Relaxed structures from a DFT study of Se on P's site at the intrinsic stacking fault on (111) in GaP (F-43m)

They can include metastable forms, forms that only their symmetry keeps from distorting, and reference structures, such as a clean host or a free molecule. Many lattices were held, and may come from another functional. Learned potentials proposed many of the starting structures, and made any amorphous part.

A periodic cell with the fault and a point defect at one site (96 Ga, 95 P and 1 Se atoms, charge +1), relaxed in r2SCAN:
192
Lattice="11.5961 -6.695 0 0 13.3901 0 0 0 25.2799" pbc="T T T"
P 5.797 -3.347 2.349
P 9.645 -3.336 2.343
Se -0.001 0 2.349
P 3.883 0.01 2.343
P 7.729 0 2.346
P 11.595 0.001 2.349
P 5.797 3.348 2.349
P 9.661 3.327 2.343
P 1.949 3.359 2.343
P 3.864 6.695 2.346
P 7.711 6.705 2.343
P 1.933 10.022 2.343
Ga 5.811 -1.121 3.149
Ga 9.66 -1.101 3.148
Ga 7.718 2.222 3.149
Ga 1.934 5.594 3.148
Ga 5.783 5.575 3.148
Ga 3.876 8.918 3.149
Ga 7.722 -4.459 3.156
Ga 2.062 -1.191 3.197
Ga 3.872 2.236 3.156
Ga -0.001 2.382 3.197
Ga 9.532 5.504 3.197
Ga -0.001 8.918 3.156
P 7.725 -4.457 5.514
P 1.934 -1.114 5.533
P 5.798 -1.112 5.511
P 9.662 -1.113 5.51
P 0 2.236 5.532
P 3.871 2.238 5.514
P 7.731 2.234 5.511
P 1.934 5.582 5.511
P 5.798 5.583 5.511
P 9.662 5.581 5.533
P 0 8.923 5.514
P 3.865 8.929 5.511
Ga 9.649 -5.568 6.309
Ga 3.878 -2.236 6.315
Ga 7.73 -2.225 6.307
Ga 1.946 1.127 6.31
Ga 5.801 1.117 6.307
Ga 9.66 1.117 6.307
Ga 0 4.481 6.314
Ga 3.866 4.47 6.307
Ga 7.718 4.459 6.315
Ga 1.936 7.812 6.307
Ga 5.795 7.812 6.307
Ga 0 11.145 6.309
P 9.664 -5.574 8.667
P 3.867 -2.228 8.671
P 7.731 -2.227 8.667
P 1.934 1.121 8.667
P 5.799 1.12 8.667
P 9.664 1.12 8.667
P 0.001 4.469 8.671
P 3.866 4.468 8.667
P 7.73 4.467 8.671
P 1.934 7.815 8.667
P 5.798 7.815 8.667
P 0 11.163 8.667
Ga 5.801 -3.344 9.464
Ga 9.663 -3.341 9.463
Ga 0.001 0.005 9.462
Ga 3.868 0.005 9.463
Ga 7.731 0.005 9.464
Ga 1.935 3.354 9.463
Ga 5.797 3.351 9.464
Ga 9.663 3.35 9.463
Ga 0.001 6.702 9.464
Ga 3.866 6.7 9.464
Ga 7.729 6.7 9.463
Ga 1.934 10.045 9.463
P 5.799 -3.344 11.836
P 9.664 -3.344 11.835
P 0.001 0.004 11.834
P 3.866 0.004 11.835
P 7.732 0.004 11.836
P 1.934 3.351 11.835
P 5.799 3.351 11.836
P 9.665 3.352 11.835
P 0.001 6.699 11.836
P 3.866 6.699 11.836
P 7.732 6.699 11.835
P 1.933 10.047 11.835
Ga 9.664 -5.575 12.63
Ga 3.866 -2.228 12.63
Ga 7.732 -2.228 12.631
Ga 1.934 1.12 12.63
Ga 5.799 1.119 12.631
Ga 9.664 1.12 12.631
Ga 0.001 4.467 12.63
Ga 3.866 4.467 12.631
Ga 7.732 4.467 12.63
Ga 1.934 7.815 12.631
Ga 5.799 7.814 12.631
Ga 0.001 11.162 12.63
P 9.665 -5.576 15.005
P 3.867 -2.229 15.005
P 7.732 -2.229 15.006
P 1.934 1.119 15.005
P 5.799 1.118 15.006
P 9.665 1.119 15.006
P 0.001 4.466 15.005
P 3.866 4.466 15.006
P 7.732 4.466 15.005
P 1.934 7.814 15.006
P 5.799 7.813 15.006
P 0.001 11.161 15.005
Ga 5.799 -3.345 15.792
Ga 9.665 -3.344 15.792
Ga 0.001 0.003 15.793
Ga 3.867 0.003 15.792
Ga 7.732 0.003 15.793
Ga 1.934 3.351 15.792
Ga 5.799 3.35 15.792
Ga 9.665 3.351 15.792
Ga 0.001 6.698 15.792
Ga 3.867 6.698 15.793
Ga 7.732 6.698 15.792
Ga 1.935 10.046 15.792
P 5.798 -3.348 18.158
P 9.664 -3.348 18.159
P 0 -0.001 18.16
P 3.866 -0.001 18.159
P 7.731 -0.001 18.159
P 1.933 3.347 18.159
P 5.799 3.347 18.159
P 9.663 3.346 18.159
P 0 6.693 18.158
P 3.866 6.694 18.159
P 7.731 6.694 18.159
P 1.933 10.041 18.159
Ga 7.731 -4.464 18.94
Ga 1.934 -1.117 18.94
Ga 5.799 -1.117 18.942
Ga 9.663 -1.117 18.942
Ga 0 2.231 18.94
Ga 3.866 2.231 18.94
Ga 7.731 2.23 18.942
Ga 1.933 5.578 18.942
Ga 5.798 5.578 18.942
Ga 9.663 5.578 18.94
Ga 0 8.925 18.94
Ga 3.866 8.925 18.942
P 5.798 -1.118 21.312
P 9.662 -1.118 21.312
P -0.001 2.23 21.312
P 3.869 2.231 21.31
P 7.73 2.228 21.312
P 1.933 5.577 21.312
P 5.796 5.577 21.312
P 9.661 5.575 21.312
P -0.001 8.919 21.31
P 3.865 8.923 21.313
P 7.726 8.926 21.31
P 1.933 12.271 21.312
Ga 7.731 -2.233 22.097
Ga 1.937 1.116 22.081
Ga 5.798 1.112 22.097
Ga 9.661 1.113 22.097
Ga -0.001 4.464 22.092
Ga 3.864 4.462 22.097
Ga 7.727 4.459 22.093
Ga 1.934 7.808 22.097
Ga 5.797 7.807 22.097
Ga 9.658 7.811 22.081
Ga -0.001 11.15 22.081
Ga 3.867 11.154 22.093
P 7.73 -2.233 24.469
P 1.95 1.125 24.461
P 5.798 1.113 24.469
P 9.661 1.113 24.469
P 11.595 4.439 24.462
P -0.001 4.469 24.465
P 3.864 4.462 24.469
P 7.722 4.457 24.465
P 1.932 7.808 24.469
P 5.796 7.808 24.469
P 9.643 7.82 24.461
P 3.871 11.152 24.466
Ga 11.595 6.693 25.098
Ga 9.667 -3.336 25.25
Ga 3.874 -0.013 25.251
Ga 7.73 -0.002 25.258
Ga 11.595 0.005 25.26
Ga 5.791 3.342 25.26
Ga 9.648 3.342 25.251
Ga 1.927 3.36 25.251
Ga 3.864 6.693 25.258
Ga 7.72 6.682 25.251
Ga 1.946 10.037 25.251
Ga 5.803 10.037 25.26

A periodic cell with the fault and a point defect at one site (96 Ga, 95 P and 1 Se atoms, charge +1), relaxed in r2SCAN:
192
Lattice="11.5961 -6.695 0 0 13.3901 0 0 0 25.2799" pbc="T T T"
Ga 9.657 -3.342 0
Ga 3.997 -0.074 0.041
Ga 5.807 3.354 0.001
Ga 1.933 3.5 0.041
Ga 11.465 6.62 0.04
Ga 1.933 10.035 0
P 5.799 -3.346 2.355
P 9.659 -3.342 2.358
P 0 0.002 2.376
P 3.868 0.002 2.376
P 7.733 0.003 2.355
P 9.665 3.349 2.355
P 1.934 3.351 2.376
P 5.805 3.353 2.358
P 0 6.697 2.355
P 3.868 6.698 2.355
P 7.732 6.698 2.355
P 1.934 10.038 2.358
Ga 7.729 -4.463 3.152
Ga 11.584 -4.453 3.154
Ga 5.812 -1.12 3.159
Ga 9.664 -1.11 3.151
Ga 3.88 2.242 3.154
Ga 7.736 2.232 3.152
Ga 11.595 2.232 3.152
Ga 1.934 5.596 3.159
Ga 5.8 5.586 3.152
Ga 9.652 5.574 3.159
Ga 3.87 8.927 3.152
Ga 1.934 12.261 3.154
P 7.731 -4.461 5.512
P 1.934 -1.114 5.513
P 5.8 -1.114 5.516
P 9.665 -1.113 5.512
P 0.001 2.234 5.512
P 3.867 2.234 5.513
P 7.732 2.234 5.512
P 1.934 5.583 5.516
P 5.799 5.582 5.512
P 9.663 5.581 5.516
P 0.001 8.929 5.512
P 3.867 8.929 5.512
Ga 9.663 -5.576 6.303
Ga 3.867 -2.231 6.303
Ga 7.734 -2.23 6.304
Ga 1.934 1.118 6.302
Ga 5.801 1.118 6.303
Ga 9.664 1.118 6.303
Ga 0 4.467 6.303
Ga 3.868 4.467 6.303
Ga 7.73 4.465 6.304
Ga 1.934 7.816 6.304
Ga 5.799 7.813 6.303
Ga 0.001 11.159 6.303
P 9.664 -5.578 8.664
P 3.866 -2.23 8.664
P 7.732 -2.231 8.665
P 1.934 1.117 8.663
P 5.799 1.117 8.664
P 9.664 1.117 8.664
P 0.001 4.464 8.664
P 3.866 4.465 8.664
P 7.731 4.464 8.665
P 1.933 7.813 8.665
P 5.799 7.812 8.664
P 0 11.159 8.664
Ga 5.799 -3.346 9.457
Ga 9.665 -3.347 9.458
Ga 0.001 0.001 9.456
Ga 3.866 0.001 9.457
Ga 7.732 0.001 9.457
Ga 1.933 3.349 9.457
Ga 5.798 3.348 9.458
Ga 9.664 3.349 9.457
Ga 0.001 6.697 9.456
Ga 3.866 6.697 9.457
Ga 7.731 6.696 9.457
Ga 1.933 10.044 9.458
P 5.798 -3.348 11.832
P 9.664 -3.348 11.833
P 0 0 11.832
P 3.865 0 11.832
P 7.731 -0.001 11.832
P 1.933 3.347 11.832
P 5.797 3.347 11.833
P 9.663 3.347 11.832
P 0 6.695 11.831
P 3.865 6.695 11.832
P 7.73 6.695 11.832
P 1.932 10.043 11.833
Ga 9.663 -5.58 12.625
Ga 3.865 -2.232 12.625
Ga 7.731 -2.232 12.624
Ga 1.932 1.116 12.625
Ga 5.798 1.115 12.625
Ga 9.663 1.115 12.624
Ga 0 4.463 12.624
Ga 3.865 4.464 12.625
Ga 7.73 4.463 12.624
Ga 1.932 7.811 12.624
Ga 5.797 7.811 12.624
Ga -0.001 11.158 12.625
P 3.865 -2.233 15.002
P 7.73 -2.232 15.002
P 1.932 1.115 15.003
P 5.798 1.115 15.002
P 9.663 1.115 15.002
P -0.001 4.463 15.002
P 3.865 4.463 15.002
P 7.73 4.463 15.002
P 11.595 4.462 15.002
P 1.932 7.81 15.002
P 5.797 7.81 15.002
P 9.662 7.81 15.002
Ga 5.798 -3.349 15.788
Ga 9.663 -3.348 15.785
Ga 3.865 -0.001 15.785
Ga 7.731 -0.001 15.787
Ga 1.932 3.347 15.785
Ga 5.798 3.347 15.785
Ga 9.662 3.346 15.787
Ga -0.001 6.695 15.788
Ga 3.865 6.695 15.787
Ga 7.729 6.694 15.787
Ga 1.932 10.041 15.785
Ga -0.001 13.389 15.786
P 9.659 -3.347 18.154
P 3.866 -0.002 18.156
P 7.731 -0.001 18.156
P 11.594 0 18.157
P 1.932 3.348 18.156
P 5.801 3.348 18.154
P 9.662 3.345 18.156
P 3.865 6.695 18.156
P 7.728 6.694 18.156
P 11.593 6.693 18.157
P 1.931 10.037 18.154
P 5.797 10.04 18.157
Ga 11.591 -4.462 18.925
Ga 5.8 -1.118 18.937
Ga 9.663 -1.116 18.941
Ga 3.869 2.233 18.925
Ga 7.73 2.229 18.941
Ga 11.594 2.231 18.941
Ga 1.932 5.581 18.937
Ga 5.796 5.579 18.941
Ga 9.659 5.576 18.937
Ga 3.865 8.926 18.941
Ga 7.729 8.924 18.94
Ga 1.932 12.268 18.925
P 7.729 -4.464 21.312
P 11.577 -4.453 21.305
P 5.804 -1.12 21.309
P 9.663 -1.115 21.312
P 3.884 2.242 21.306
P 7.731 2.231 21.313
P 1.932 5.587 21.309
P 5.798 5.58 21.313
P 9.656 5.575 21.309
P -0.001 8.926 21.312
P 3.866 8.926 21.312
P 1.932 12.252 21.305
Ga 1.933 1.116 21.943
Ga 3.879 -2.235 22.095
Ga 7.736 -2.235 22.103
Ga 5.808 1.105 22.095
Ga 9.663 1.116 22.101
Ga 0.004 4.477 22.094
Ga 3.861 4.477 22.095
Ga 7.725 4.46 22.103
Ga 11.582 4.46 22.094
Ga 1.933 7.817 22.103
Ga 5.798 7.811 22.101
Ga 9.653 7.8 22.094
P 9.645 -5.568 24.466
P 7.732 -2.231 24.472
P 11.579 -2.219 24.466
Se 1.933 1.117 24.473
P 5.818 1.127 24.467
P 9.664 1.117 24.47
P 3.884 4.476 24.467
P 7.731 4.464 24.472
P 1.933 7.813 24.472
P 5.799 7.812 24.47
P -0.001 11.138 24.466
P 3.867 11.138 24.467
Ga 5.811 -3.356 25.273
Ga 7.746 -0.004 25.272
Ga 11.595 0.016 25.273
Ga 9.652 3.339 25.272
Ga 3.868 6.711 25.272
Ga 7.717 6.691 25.272
